Relaxed structures: amorphous Ni56Ta28P16

A learned potential made each cell by melting and quenching, and DFT then relaxed it at 0 K.

A cell of the glass, with its volume free (56 Ni, 16 P and 28 Ta atoms), relaxed in r2SCAN:
100
Lattice="10.8386 0 0 0 10.8386 0 0 0 10.8386" pbc="T T T"
Ni 6.59 4.821 0.068
Ta 10.793 10.371 0.28
Ni 9.429 7.68 0.567
Ni 1.862 5.615 0.798
Ni 1.122 8.115 0.832
Ni 2.639 0.076 0.942
Ta 2.387 2.866 0.875
Ni 5.302 10.524 0.876
Ni 4.174 5.352 1.145
Ta 3.65 8.363 1.108
Ta 7.751 9.65 1.056
Ni 8.746 1.031 1.153
Ni 0.116 1.868 1.329
Ni 8.292 3.364 1.291
Ni 10.631 4.345 1.326
P 4.514 1.626 1.421
Ni 5.837 3.505 1.832
Ni 8.387 5.654 1.835
Ta 6.166 6.842 1.821
P 10.092 8.908 2.257
Ta 6.761 1.147 2.772
Ta 10.593 6.523 2.789
Ni 2.225 6.742 2.757
Ni 2.637 4.447 2.899
Ni 1.718 0.957 2.987
P 1.026 3.028 3.04
Ni 8.166 8.171 3.026
Ni 5.98 9.26 2.972
Ni 3.906 10.511 2.989
Ta 1.603 9.303 3.108
Ta 9.919 0.374 3.209
Ni 9.691 3.123 3.286
Ni 4.903 5.291 3.358
Ni 4.079 7.757 3.503
Ta 4.138 2.625 3.711
Ta 7.218 4.067 3.744
P 8.265 6.3 4.006
Ni 0.848 4.741 4.512
Ni 7.794 10.249 4.467
Ni 10.101 8.841 4.552
Ni 5.399 0.209 4.888
Ni 8.465 1.762 4.88
Ta 6.014 7.123 4.875
Ni 1.33 7.444 4.88
Ni 2.944 0.843 4.97
Ta 3.222 5.775 5.125
P 6.245 2.189 5.171
Ta 0.58 1.924 5.286
Ta 3.589 9.269 5.365
P 9.607 3.724 5.509
Ni 1.063 10.13 5.547
Ni 5.319 4.275 5.596
P 9.621 0.009 5.774
Ta 9.97 6.357 5.816
P 6.345 9.36 5.855
Ni 2.981 3.209 6.008
Ni 7.602 5.694 6.147
Ni 7.473 3.304 6.498
Ni 4.696 1.716 6.74
Ni 8.579 9.126 6.708
Ta 0.967 4.262 7.024
P 1.776 6.782 7.004
Ni 0.03 8.278 6.961
P 5.415 5.88 7.11
Ta 7.197 0.573 7.175
Ni 9.448 2.09 7.236
Ni 4.007 7.505 7.238
Ta 2.505 0.613 7.382
Ni 4.882 10.238 7.414
Ni 2.168 9.047 7.513
Ni 9.286 4.584 7.681
Ni 3.363 5.122 7.714
Ni 8.838 7.036 8.045
Ta 6.549 8.08 8.005
P 0.661 2.117 8.109
Ta 10.524 10.595 8.126
Ta 5.332 3.49 8.238
Ni 0.14 6.126 8.4
Ni 7.092 5.44 8.539
Ni 2.8 2.916 8.689
P 7.781 3.221 8.652
Ni 4.255 8.936 9.23
Ni 8.601 9.057 9.277
Ta 2.336 7.295 9.42
Ni 0.048 8.397 9.402
Ni 6.42 10.395 9.436
Ta 4.163 0.794 9.638
Ta 4.95 6.307 9.749
P 8.489 0.251 9.808
Ni 0.778 4.105 9.838
Ni 2.05 9.823 9.764
P 3.002 4.733 9.945
Ni 1.386 1.308 10.001
Ta 9.718 2.35 9.953
Ta 8.99 5.146 10.222
Ni 7.419 7.149 10.322
Ni 4.578 3.324 10.543
Ta 6.741 1.997 10.626
P 0.193 6.366 10.607
P 5.806 8.577 10.662

A cell of the glass, with its volume free (56 Ni, 16 P and 28 Ta atoms), relaxed in r2SCAN:
100
Lattice="10.8389 0 0 0 10.8389 0 0 0 10.8389" pbc="T T T"
Ni 5.369 4.714 0.011
Ni 9.67 5.121 0.033
Ni 2.092 0.81 0.213
Ni 8.153 3.154 0.419
Ni 6.863 1.016 0.505
Ni 4.456 0.341 0.551
Ni 10.803 2.326 0.702
Ni 8.743 7.453 0.692
Ni 2.586 9.368 0.683
Ni 4.402 7.022 0.823
Ta 0.552 7.611 1.007
Ni 6.537 8.063 1.484
Ta 0.27 10.618 1.481
Ta 7.163 5.562 1.569
P 2.353 2.311 1.802
Ta 1.038 4.439 1.926
Ni 8.93 1.449 1.979
Ta 8.353 9.846 1.98
P 9.649 5.951 2.051
P 2.586 6.463 2.073
Ta 4.048 4.397 2.162
Ni 4.514 9.333 2.188
P 5.975 0.142 2.254
Ni 4.492 1.939 2.355
Ni 9.363 3.795 2.464
Ni 2.777 0.253 2.632
Ta 6.838 2.836 2.638
Ni 0.319 1.997 3.032
Ni 8.397 7.474 3.2
Ta 2.302 8.619 3.239
Ta 4.805 7.055 3.303
Ni 10.602 8.85 3.424
Ni 0.326 6.454 3.546
Ni 6.438 9.155 3.623
Ni 9.738 0.243 3.912
Ni 7.42 0.633 3.942
P 6.168 5.066 3.855
P 0.98 10.754 3.869
Ta 2.502 2.444 4.372
Ni 0.195 4.014 4.386
Ta 4.809 0.545 4.469
Ni 4.867 3.383 4.455
Ta 2.381 5.294 4.511
Ta 8.766 5.316 4.563
Ta 9.042 2.532 4.77
Ni 8.521 9.291 4.843
Ni 4.454 9.035 4.96
P 9.916 7.57 5.08
Ni 6.657 6.882 5.216
P 6.612 2.221 5.329
Ni 2.528 10.628 5.274
P 3.388 7.297 5.445
Ni 1.27 7.798 5.436
Ni 0.435 1.433 5.505
P 6.606 9.035 5.839
Ni 6.826 4.347 5.956
Ni 4.666 5.527 6.013
Ni 0.07 5.762 6.07
Ni 8.786 0.489 6.161
Ta 10.798 9.856 6.234
Ni 6.48 0.33 6.488
P 3.121 3.776 6.478
Ni 4.745 2.17 6.66
Ni 8.514 7.575 6.667
Ta 0.258 3.436 6.985
Ni 4.307 10.478 6.984
Ni 8.893 4.889 7.249
Ni 2.275 9.205 7.304
Ta 2.371 1.202 7.394
Ta 4.719 7.987 7.433
Ta 2.376 6.207 7.479
Ni 0.088 7.716 7.592
Ta 7.77 2.592 7.708
Ni 6.668 6.235 7.679
Ni 10.312 1.027 7.814
Ni 6.922 8.854 8.068
P 7.864 0.089 8.233
Ta 5.038 4.208 8.242
Ni 9.418 9.468 8.431
Ni 2.306 3.847 8.551
Ni 0.145 5.364 8.666
Ta 5.537 0.916 8.915
Ta 8.843 6.94 9.038
Ni 9.658 3.242 9.192
Ni 4.677 6.431 9.24
Ni 0.991 1.916 9.329
Ta 0.941 9.884 9.346
Ni 3.359 10.578 9.305
Ni 7.578 4.712 9.412
Ni 3.018 8.137 9.399
P 1.017 7.234 9.485
P 6.396 2.909 10.058
Ta 9.23 0.872 10.202
P 0.757 3.912 10.227
Ni 6.691 6.953 10.213
Ni 7.556 9.542 10.268
Ta 3.711 2.663 10.371
Ta 5.142 9.037 10.394
Ta 2.675 5.567 10.454
P 9.726 9.239 10.722

A cell of the glass, with its volume free (56 Ni, 16 P and 28 Ta atoms), relaxed in r2SCAN:
100
Lattice="10.8267 0 0 0 10.8267 0 0 0 10.8267" pbc="T T T"
Ta 3.8 2.396 0.034
Ni 4.703 10.786 0.036
Ni 6.18 3.87 0.124
Ni 1.52 6.893 0.187
Ta 9.184 3.633 0.32
Ta 8.287 6.598 0.308
Ni 2.704 9.149 0.289
Ta 9.764 0.788 0.474
Ta 6.77 1.49 0.67
Ni 0.927 2.281 0.81
Ni 5.627 6.677 0.799
P 4.992 8.789 0.891
Ni 3.561 4.908 1.021
Ni 10.538 5.47 1.023
Ta 7.584 9.338 0.98
Ni 3.485 7.236 1.695
Ni 1.453 10.806 1.673
P 10.143 7.443 1.889
P 5.068 3.32 2.014
Ni 1.368 8.294 2.128
Ni 4.193 1.255 2.268
Ni 10.085 9.609 2.303
P 8.73 2.284 2.361
P 6.899 6.155 2.433
Ni 5.882 10.424 2.394
Ni 7.175 3.928 2.504
Ta 2.371 3.05 2.639
Ni 10.703 3.643 2.641
Ta 1.54 5.81 2.729
Ta 3.437 9.663 2.833
Ni 8.269 0.142 2.88
Ni 5.665 8.034 2.886
Ni 8.319 8.102 3.146
Ta 10.744 1.014 3.342
Ta 4.536 5.432 3.328
Ta 9.14 5.62 3.294
Ta 6.515 1.705 3.716
Ni 2.438 0.939 3.97
Ni 2.84 7.456 4.036
Ni 1.105 9.679 4.031
Ni 10.769 7.535 4.11
Ni 4.321 2.827 4.244
Ni 4.679 0.291 4.615
Ni 6.708 6.643 4.596
Ta 6.952 9.616 4.649
Ta 9.115 3.115 4.736
Ni 0.932 2.827 4.832
Ni 9.613 9.73 4.838
Ni 0.193 5.139 4.884
P 4.749 8.32 4.917
Ni 6.312 4.004 5.009
Ni 2.6 4.631 5.074
Ni 8.436 0.803 5.419
Ni 2.972 9.448 5.487
P 8.004 5.184 5.613
Ni 4.264 6.345 5.681
Ni 0.625 0.54 5.761
Ta 8.894 7.566 5.823
Ni 6.17 1.463 6.215
Ta 3.175 1.753 6.215
P 4.394 3.957 6.187
Ta 1.561 6.941 6.157
P 0.493 9.165 6.28
Ni 6.188 7.945 6.601
Ni 9.872 2.039 7.045
Ni 7.776 3.373 7.048
Ni 9.598 5.443 7.024
Ta 4.973 10.163 6.952
Ta 0.88 4.103 7.179
Ta 5.951 5.566 7.305
Ni 7.858 9.484 7.332
P 7.889 0.861 7.52
Ni 3.804 7.917 7.484
Ni 2.168 10.377 7.504
Ni 3.135 5.362 7.633
P 1.148 1.52 7.669
Ni 10.363 7.762 7.953
Ni 7.968 6.936 8.236
Ta 10.274 10.478 8.23
Ta 5.506 2.866 8.309
P 9.521 3.741 8.488
Ni 3.874 0.876 8.675
Ni 2.588 2.887 8.668
P 1.303 6.27 8.685
Ni 6.176 0.552 8.925
Ni 1.702 8.444 8.881
P 3.645 9.511 9.108
Ni 7.688 4.604 9.188
Ni 8.106 2.14 9.281
Ta 6.088 8.506 9.309
Ni 0.049 2.332 9.383
Ni 10.123 5.661 9.433
P 8.764 8.497 9.422
Ni 4.274 4.535 9.56
P 6.129 5.927 9.717
Ni 8.113 10.516 9.711
Ta 3.685 6.896 9.844
Ta 1.716 0.418 10.015
Ta 1.512 4.336 10.45
Ta 10.812 8.957 10.771

A cell of the glass, with its volume free (56 Ni, 16 P and 28 Ta atoms), relaxed in r2SCAN:
100
Lattice="10.8581 0 0 0 10.8581 0 0 0 10.8581" pbc="T T T"
Ni 9.668 1.969 0.332
Ni 9.04 5.75 0.381
Ni 1.534 7.284 0.423
Ta 8.487 8.33 0.624
Ni 6.603 6.317 0.777
Ni 0.327 9.226 0.789
Ta 3.317 9.779 0.767
Ni 3.901 1.515 1.013
Ta 7.719 3.63 1.075
Ni 2.447 3.467 1.153
Ta 1.071 1.083 1.305
Ta 4.837 4.443 1.269
Ni 9.361 10.633 1.27
Ni 5.765 10.585 1.432
Ni 4.212 7.074 1.468
Ni 10.856 4.096 1.558
P 6.074 8.301 1.754
Ni 7.681 1.229 1.998
P 5.723 2.141 1.97
Ni 10.557 6.539 2.007
P 2.371 8.014 2.339
Ta 2.037 5.502 2.518
Ni 7.925 7.037 2.841
Ni 9.767 8.664 2.836
Ni 1.531 9.97 2.758
Ta 9.835 2.363 2.882
Ni 8.987 4.837 2.918
P 6.739 5.167 2.964
P 1.578 2.932 3.08
Ni 3.861 2.998 3.165
Ta 7.56 9.696 3.238
P 10.383 10.737 3.199
Ni 3.283 0.656 3.323
Ni 4.535 5.438 3.534
Ta 4.354 9.313 3.47
Ni 7.607 3.031 3.808
Ni 0.882 7.919 3.916
Ta 5.871 0.949 4.162
Ni 0.143 4.318 4.213
Ni 5.844 7.428 4.166
Ni 3.202 7.156 4.346
Ni 8.665 0.812 4.412
Ta 9.733 6.625 4.717
Ta 1.137 1.057 4.82
Ni 2.246 9.616 4.942
Ta 5.519 3.68 4.984
P 1.328 6.154 5.005
Ni 7.321 5.648 5.092
Ni 7.97 8.2 5.126
Ni 10.166 9.721 5.122
Ta 2.556 4.057 5.264
Ni 3.737 1.936 5.419
P 6.027 9.568 5.467
Ni 9.008 3.933 5.705
P 7.534 2.144 5.939
Ni 4.994 5.817 6.034
Ni 4.387 8.192 6.034
Ni 4.151 10.575 5.975
P 0.237 3.109 6.128
Ni 9.656 1.578 6.521
Ta 1.127 8.189 6.649
Ta 8.093 10.367 6.71
Ni 2.805 6.224 6.779
Ni 9.502 8.232 6.929
P 1.968 10.556 6.884
Ta 0.243 5.378 7.147
Ni 8.653 6.025 7.091
Ta 6.578 7.478 7.075
Ta 5.515 1.525 7.217
Ni 4.211 3.774 7.18
Ta 6.885 4.259 7.463
Ni 10.674 10.314 7.505
Ta 2.075 2.131 7.584
Ni 5.747 9.878 7.864
Ni 3.648 8.442 8.152
Ni 3.551 0.076 8.32
Ni 10.548 3.117 8.396
Ni 2.293 4.563 8.488
P 9.351 1.055 8.651
Ta 4.592 5.959 8.662
Ni 1.717 6.927 8.849
Ni 7.847 8.906 8.865
P 9.126 5.021 8.98
Ta 10.024 7.46 9.181
Ni 7.365 6.51 9.271
P 6.371 2.381 9.376
Ta 1.543 9.47 9.42
Ni 8.394 3.079 9.496
Ni 0.419 0.873 9.553
Ta 4.02 3.091 9.651
Ni 9.81 9.883 9.815
Ni 5.126 0.441 9.993
Ni 6.296 4.485 10.044
P 2.643 0.933 10.109
Ni 1.416 2.867 10.06
Ta 5.716 8.615 10.073
Ta 7.572 0.309 10.243
P 3.414 7.638 10.19
Ta 0.495 5.094 10.267
Ni 3.037 5.442 10.699

A cell of the glass, with its volume free (56 Ni, 16 P and 28 Ta atoms), relaxed in r2SCAN:
100
Lattice="10.8503 0 0 0 10.8503 0 0 0 10.8503" pbc="T T T"
Ni 10.651 9.192 0.439
Ni 6.464 8.511 0.456
Ni 8.765 1.528 0.687
Ni 10.39 5.107 0.818
P 3.793 7.886 0.88
Ni 8.161 6.18 1.018
Ta 1.169 7.088 1.038
Ta 4.618 10.29 1.023
Ni 6.997 10.828 1.277
Ni 4.335 2.501 1.367
Ni 6.782 2.883 1.366
P 10.089 3.015 1.415
Ta 5.847 5.355 1.422
Ni 2.107 9.584 1.483
Ni 1.547 3.195 1.625
Ta 0.453 0.746 1.674
Ni 3.475 6.089 2.007
Ta 8.194 8.315 2.09
Ni 9.179 10.502 2.119
Ni 2.808 0.973 2.287
Ni 8.513 4.255 2.409
Ni 5.329 7.883 2.63
P 5.749 1.281 2.66
P 3.465 4.013 2.691
P 9.766 6.335 2.733
Ta 0.089 8.802 3.075
Ta 8.303 1.755 3.348
Ta 1.243 5.353 3.342
Ni 7.298 6.108 3.437
Ni 4.003 10.103 3.43
Ni 10.575 3.187 3.467
Ta 2.754 7.983 3.463
Ta 6.272 3.664 3.756
Ta 6.431 9.928 3.784
Ni 4.146 2.125 3.949
Ni 1.763 10.344 4.013
Ni 10.428 0.493 4.122
P 8.84 9.733 4.219
Ta 1.674 2.066 4.259
Ta 4.802 6.029 4.388
Ni 9.123 7.555 4.604
Ni 3.251 4.189 4.86
Ta 9.142 4.747 4.926
Ni 0.563 7.148 4.892
Ni 6.657 7.782 4.918
Ni 6.056 1.167 4.975
Ni 4.344 8.462 5.388
Ni 0.991 4.296 5.548
Ni 10.052 2.312 5.635
Ni 3.653 0.129 5.674
Ni 8.332 0.371 5.677
Ni 2.605 6.393 5.668
Ni 7.673 2.826 5.795
Ni 6.73 5.15 5.906
Ni 10.359 9.476 5.873
Ni 5.195 3.202 5.986
Ni 1.177 0.518 6.136
P 8.105 6.773 6.35
Ta 1.873 8.915 6.321
Ni 2.925 2.422 6.356
Ni 6.014 9.942 6.417
Ni 4.375 5.159 6.88
P 5.103 1.255 7.023
P 10.456 4.381 7.151
Ta 10.48 6.919 7.152
Ta 5.799 7.269 7.306
Ta 8.242 9.054 7.3
Ni 0.849 2.55 7.464
P 3.991 9.22 7.586
Ta 10.087 0.522 7.693
Ni 7.266 0.964 7.756
Ni 9.071 2.931 7.79
Ni 8.353 5.283 7.927
Ni 3.172 7.158 7.91
Ta 6.527 3.564 8.03
Ta 2.102 4.795 7.963
Ta 2.784 0.639 8.178
Ni 4.045 3.073 8.324
Ni 10.777 9.083 8.633
P 4.674 5.469 9.013
Ni 1.057 6.94 9.147
Ta 5.572 10.347 9.103
Ni 10.401 4.983 9.224
P 7.036 8.201 9.276
P 8.549 1.673 9.396
Ni 4.746 7.896 9.698
Ni 6.702 6.019 9.825
Ta 2.334 8.956 9.805
Ta 0.138 2.428 9.95
Ta 9.308 7.199 9.888
P 0.543 10.825 9.938
Ni 6.546 1.624 10.143
P 4.343 1.67 10.111
Ni 2.591 3.121 10.186
Ta 8.546 10.114 10.165
Ni 5.385 3.832 10.31
Ni 3.117 6.174 10.323
Ta 8.244 4.044 10.427
P 1.367 4.894 10.491
Ni 2.501 0.61 10.78

A cell of the glass, with its volume free (56 Ni, 16 P and 28 Ta atoms), relaxed in r2SCAN:
100
Lattice="10.8333 0 0 0 10.8333 0 0 0 10.8333" pbc="T T T"
Ta 9.079 0.467 0.093
Ni 0.208 6.557 0.062
Ni 2.329 10.413 0.156
Ni 1.686 3.974 0.322
Ta 8.912 8.391 0.274
Ni 4.969 1.007 0.36
Ni 2.921 6.155 0.412
Ni 5.796 3.277 0.534
P 4.433 9.74 0.924
P 0.271 9.93 0.891
Ni 10.273 4.109 1.05
Ta 5.407 5.977 0.99
Ta 1.005 1.604 1.264
Ta 2.336 8.266 1.437
Ni 6.078 8.366 1.55
P 7.465 10.054 1.621
Ni 7.756 4.192 1.71
Ni 9.13 2.25 1.868
Ni 3.619 2.777 1.857
Ni 9.349 6.154 1.958
Ni 3.396 0.44 2.099
Ni 10.705 8.157 2.192
Ta 6.646 1.743 2.339
Ta 1.077 5.828 2.268
Ni 5.427 4.272 2.721
Ta 9.501 10.645 2.832
Ni 1.411 3.512 2.931
Ni 3.607 6.355 2.935
P 7.153 5.697 3.042
Ni 1.249 10.311 3.002
Ta 8.261 7.949 3.249
Ta 4.024 9.163 3.477
Ni 0.091 1.769 3.602
P 3.379 4.147 3.587
Ni 6.705 10.07 3.64
Ta 9.882 4.309 3.721
Ni 5.81 7.383 3.766
Ni 1.728 7.855 3.843
P 8.811 2.034 4
Ta 2.515 1.415 4.213
Ni 4.965 2.47 4.231
Ni 7.285 3.649 4.219
Ni 10.346 6.688 4.229
P 5.017 0.319 4.524
Ni 1.761 5.444 4.664
Ni 10.627 9.091 4.683
P 8.571 9.721 5
Ta 5.15 5.243 5.088
Ni 7.773 6.017 5.081
Ni 3.621 7.473 5.248
Ni 1.98 9.891 5.297
Ta 7.265 1.043 5.549
Ni 0.748 3.244 5.489
Ni 3.207 3.485 5.728
Ta 10.602 0.739 5.802
Ta 6.423 8.683 5.931
Ni 9.05 2.949 6.06
Ni 9.894 5.351 6.189
Ni 8.978 7.773 6.183
Ta 1.026 7.305 6.326
P 7.124 4.06 6.352
Ni 4.175 10.082 6.379
Ta 4.667 1.756 6.732
Ni 2.126 1.307 6.842
Ni 2.964 5.587 6.904
P 4.836 6.949 6.912
Ni 8.528 10.144 7.071
Ni 10.756 9.391 7.174
P 0.827 4.863 7.298
Ni 5 4.203 7.358
P 2.005 9.93 7.412
Ta 7.09 6.232 7.636
Ni 0.086 2.67 7.729
Ni 6.227 10.794 7.711
Ni 3.071 8.018 7.783
Ni 6.811 2.595 7.919
Ni 8.697 4.298 8.176
Ta 8.85 1.365 8.281
Ni 5.367 8.594 8.294
Ta 2.604 3.336 8.379
Ta 9.927 6.931 8.424
Ni 7.807 8.442 8.406
Ni 1.733 6.148 8.974
P 9.612 9.641 9.027
Ta 3.81 10.739 8.965
Ta 0.773 0.577 9.131
Ta 4.293 5.948 9.116
Ni 4.831 2.525 9.233
Ni 10.817 4.59 9.397
Ni 6.444 4.645 9.495
Ta 1.197 8.529 9.5
P 6.728 1.507 9.962
P 10.449 2.617 10.136
Ni 6.571 7.181 10.088
Ni 3.852 8.308 10.197
Ta 6.459 9.808 10.16
Ni 2.826 1.855 10.45
Ni 8.265 2.994 10.431
Ta 8.519 5.602 10.496
P 3.799 3.978 10.708
